Relaxed surfaces of BaS (Fm-3m)

Miller indices refer to the conventional cell with roughly a = 6.4 Å. A slab's termination, or an adsorbate's site, needn't be the most stable one. Unless it was free, the lattice is the bulk crystal's, which may come from another functional.

A (100) slab (5 Ba and 5 S atoms), relaxed in r2SCAN:
10
Lattice="4.532 0 0 0 4.532 0 0 0 28.6186" pbc="T T F"
S 0 0 7.936
Ba 2.266 2.266 7.938
Ba 0 0 11.09
S 2.266 2.266 11.08
S 0 0 14.309
Ba 2.266 2.266 14.309
Ba 0 0 17.529
S 2.266 2.266 17.539
S 0 0 20.683
Ba 2.266 2.266 20.681

A (111) slab (8 Ba and 8 S atoms), relaxed in r2SCAN:
16
Lattice="4.532 0 0 0 7.8497 0 0 0 30.6016" pbc="T T F"
Ba 0 7.665 8.271
S 2.266 1.13 9.612
S 0 5.365 9.891
Ba 0 2.681 11.467
Ba 2.266 6.502 11.707
S 2.266 3.855 13.402
S 0 0.071 13.48
Ba 2.266 1.325 15.301
Ba 0 5.216 15.301
S 2.266 6.47 17.122
S 0 2.687 17.2
Ba 0 0.039 18.894
Ba 2.266 3.86 19.135
S 2.266 1.176 20.711
S 0 5.412 20.989
Ba 2.266 6.726 22.331

A (100) slab (7 Ba and 7 S atoms), relaxed in r2SCAN with the first 2 atoms held:
14
Lattice="4.532 0 0 0 4.532 0 0 0 35.0278" pbc="T T F"
Ba 0 0 17.514
S 2.266 2.266 17.514
S 0 0 7.926
Ba 2.266 2.266 7.928
Ba 0 0 11.081
S 2.266 2.266 11.069
S 0 0 14.305
Ba 2.266 2.266 14.299
S 0 0 20.723
Ba 2.266 2.266 20.728
Ba 0 0 23.947
S 2.266 2.266 23.958
S 0 0 27.101
Ba 2.266 2.266 27.1
